Relaxed structures from a DFT study of Te at the Σ9 (221)[1-10] symmetric tilt grain boundary in fcc Ag

They can include metastable forms and reference structures, such as a clean host or a free molecule. Learned potentials proposed many of the starting structures, and made any amorphous part.

A slab (Ag120Te), relaxed in r2SCAN with the first 18 atoms held:
121
Lattice="8.7081 0 0 0 8.7081 0 0 0 39.79" pbc="T T F"
Ag 0.001 1.473 18.087
Ag 2.904 1.473 18.087
Ag 5.806 1.473 18.087
Ag 1.465 7.703 18.662
Ag 4.367 7.703 18.662
Ag 7.27 7.703 18.662
Ag 0.01 5.354 19.275
Ag 2.913 5.354 19.275
Ag 5.815 5.354 19.275
Ag 1.436 1 20.511
Ag 4.339 1 20.511
Ag 7.242 1 20.511
Ag 2.884 3.349 21.125
Ag 5.787 3.349 21.125
Ag 8.69 3.349 21.125
Ag 1.445 5.827 21.699
Ag 4.348 5.827 21.699
Ag 7.251 5.827 21.699
Ag 1.439 7.707 6.529
Ag 4.342 7.706 6.529
Ag 7.245 7.705 6.529
Ag 2.89 5.326 7.127
Ag 5.793 5.326 7.126
Ag 8.696 5.326 7.126
Ag 1.439 2.94 7.76
Ag 4.342 2.941 7.762
Ag 7.245 2.941 7.76
Ag 2.891 0.561 8.402
Ag 5.794 0.561 8.402
Ag 8.697 0.561 8.402
Ag 1.44 6.816 9.183
Ag 4.343 6.815 9.183
Ag 7.245 6.815 9.183
Ag 2.891 4.363 9.828
Ag 5.794 4.363 9.829
Ag 8.697 4.363 9.829
Ag 1.441 1.936 10.496
Ag 4.344 1.935 10.496
Ag 7.246 1.936 10.495
Ag 2.893 8.249 11.198
Ag 5.796 8.249 11.199
Ag 8.699 8.249 11.199
Ag 1.444 5.814 11.866
Ag 4.347 5.813 11.866
Ag 7.249 5.814 11.866
Ag 2.899 3.38 12.543
Ag 5.801 3.38 12.544
Ag 8.703 3.38 12.543
Ag 1.449 0.977 13.249
Ag 4.351 0.978 13.249
Ag 7.253 0.978 13.248
Ag 2.901 7.264 13.921
Ag 5.803 7.264 13.921
Ag 8.706 7.263 13.921
Ag 1.451 4.82 14.578
Ag 4.354 4.821 14.579
Ag 7.257 4.821 14.578
Ag 0 2.417 15.308
Ag 2.902 2.417 15.308
Ag 5.806 2.418 15.309
Ag 1.45 0.012 15.983
Ag 4.354 0.012 15.983
Ag 7.256 0.012 15.983
Ag 0.003 6.264 16.597
Ag 2.905 6.264 16.598
Ag 5.809 6.265 16.597
Ag 1.455 3.833 17.356
Ag 4.358 3.834 17.354
Ag 7.261 3.833 17.355
Ag 2.891 8.187 22.43
Ag 5.792 8.191 22.435
Ag 8.693 8.188 22.43
Ag 1.435 1.908 23.194
Ag 4.335 1.914 23.189
Ag 7.242 1.912 23.188
Ag 2.888 4.362 23.803
Ag 5.79 4.367 23.809
Ag 8.692 4.362 23.803
Ag 1.433 6.77 24.471
Ag 4.34 6.771 24.477
Ag 7.236 6.771 24.479
Ag 2.885 0.465 25.206
Ag 5.785 0.476 25.211
Ag 8.686 0.466 25.204
Ag 1.429 2.911 25.874
Ag 4.337 2.901 25.875
Ag 7.232 2.903 25.875
Ag 2.88 5.33 26.53
Ag 5.782 5.327 26.544
Ag 8.683 5.331 26.527
Ag 1.426 7.735 27.228
Ag 4.333 7.74 27.237
Ag 7.226 7.74 27.238
Ag 8.684 1.447 27.926
Ag 2.873 1.451 27.927
Ag 5.778 1.438 27.96
Ag 1.423 3.889 28.591
Ag 4.317 3.884 28.585
Ag 7.236 3.885 28.587
Ag 2.88 6.308 29.275
Ag 5.774 6.296 29.277
Ag 8.671 6.308 29.276
Ag 1.421 8.693 29.978
Ag 4.303 8.696 29.995
Ag 7.247 8.695 29.992
Ag 2.877 2.448 30.625
Ag 8.673 2.45 30.625
Ag 5.775 2.454 30.614
Ag 1.42 4.886 31.259
Ag 4.343 4.916 31.341
Ag 7.205 4.915 31.34
Ag 5.775 7.324 32.023
Ag 2.897 7.292 32.111
Ag 8.65 7.29 32.115
Ag 1.419 1.02 32.665
Ag 4.304 1.016 32.679
Ag 7.244 1.017 32.677
Ag 2.907 3.415 33.313
Ag 5.774 3.37 33.252
Ag 8.641 3.42 33.311
Te 1.424 5.732 34.068

A slab (Ag120Te), relaxed in r2SCAN with the first 18 atoms held:
121
Lattice="8.7081 0 0 0 8.7081 0 0 0 39.79" pbc="T T F"
Ag 0.001 1.473 18.087
Ag 2.904 1.473 18.087
Ag 5.806 1.473 18.087
Ag 1.465 7.703 18.662
Ag 4.367 7.703 18.662
Ag 7.27 7.703 18.662
Ag 0.01 5.354 19.275
Ag 2.913 5.354 19.275
Ag 5.815 5.354 19.275
Ag 1.436 1 20.511
Ag 4.339 1 20.511
Ag 7.242 1 20.511
Ag 2.884 3.349 21.125
Ag 5.787 3.349 21.125
Ag 8.69 3.349 21.125
Ag 1.445 5.827 21.699
Ag 4.348 5.827 21.699
Ag 7.251 5.827 21.699
Ag 1.439 7.707 6.527
Ag 4.342 7.707 6.528
Ag 7.245 7.706 6.529
Ag 2.891 5.327 7.125
Ag 5.793 5.327 7.125
Ag 8.697 5.327 7.126
Ag 1.44 2.941 7.758
Ag 4.342 2.94 7.758
Ag 7.245 2.941 7.758
Ag 2.892 0.561 8.401
Ag 5.794 0.561 8.401
Ag 8.697 0.561 8.4
Ag 1.44 6.815 9.181
Ag 4.343 6.815 9.181
Ag 7.245 6.815 9.182
Ag 2.891 4.363 9.827
Ag 5.794 4.362 9.827
Ag 8.697 4.362 9.828
Ag 1.441 1.935 10.495
Ag 4.343 1.936 10.494
Ag 7.247 1.935 10.495
Ag 2.893 8.249 11.198
Ag 5.796 8.249 11.197
Ag 8.698 8.249 11.197
Ag 1.444 5.813 11.865
Ag 4.347 5.813 11.863
Ag 7.25 5.813 11.865
Ag 2.898 3.38 12.542
Ag 5.801 3.379 12.542
Ag 8.703 3.379 12.542
Ag 1.447 0.977 13.249
Ag 4.351 0.977 13.248
Ag 7.254 0.977 13.249
Ag 2.901 7.263 13.92
Ag 5.803 7.263 13.92
Ag 8.706 7.263 13.921
Ag 1.451 4.819 14.577
Ag 4.354 4.82 14.575
Ag 7.257 4.82 14.578
Ag 0 2.418 15.307
Ag 2.903 2.417 15.306
Ag 5.806 2.417 15.307
Ag 1.451 0.012 15.983
Ag 4.354 0.012 15.982
Ag 7.256 0.012 15.982
Ag 0.003 6.264 16.597
Ag 2.906 6.263 16.597
Ag 5.808 6.263 16.597
Ag 1.455 3.832 17.355
Ag 4.358 3.833 17.352
Ag 7.261 3.833 17.355
Ag 2.889 8.187 22.429
Ag 5.793 8.188 22.43
Ag 8.695 8.19 22.431
Ag 1.433 1.911 23.19
Ag 4.336 1.911 23.188
Ag 7.241 1.91 23.19
Ag 2.885 4.367 23.801
Ag 5.793 4.366 23.801
Ag 8.691 4.366 23.811
Ag 1.432 6.774 24.48
Ag 4.337 6.774 24.479
Ag 7.243 6.773 24.48
Ag 2.882 0.47 25.203
Ag 5.787 0.469 25.206
Ag 8.689 0.466 25.216
Ag 1.432 2.905 25.871
Ag 4.334 2.91 25.864
Ag 7.236 2.905 25.872
Ag 2.881 5.332 26.532
Ag 5.783 5.332 26.53
Ag 8.687 5.334 26.543
Ag 4.329 7.743 27.233
Ag 7.226 7.747 27.249
Ag 1.432 7.746 27.252
Ag 2.877 1.456 27.927
Ag 5.779 1.457 27.927
Ag 8.682 1.456 27.944
Ag 1.423 3.89 28.586
Ag 4.327 3.88 28.592
Ag 7.229 3.89 28.587
Ag 2.885 6.29 29.27
Ag 5.765 6.29 29.27
Ag 8.678 6.319 29.267
Ag 1.418 0.016 30.008
Ag 4.325 0.003 29.953
Ag 7.232 0.017 30.01
Ag 2.855 2.442 30.623
Ag 5.795 2.442 30.624
Ag 8.68 2.465 30.665
Ag 1.438 4.916 31.322
Ag 7.209 4.917 31.32
Ag 4.323 4.873 31.385
Ag 8.677 7.226 32.047
Ag 2.888 7.264 32.01
Ag 5.761 7.266 32.011
Ag 4.325 0.964 32.63
Ag 1.452 0.909 32.734
Ag 7.199 0.916 32.739
Ag 2.869 3.351 33.28
Ag 5.771 3.355 33.279
Ag 8.673 3.666 33.298
Te 8.69 1.575 34.975
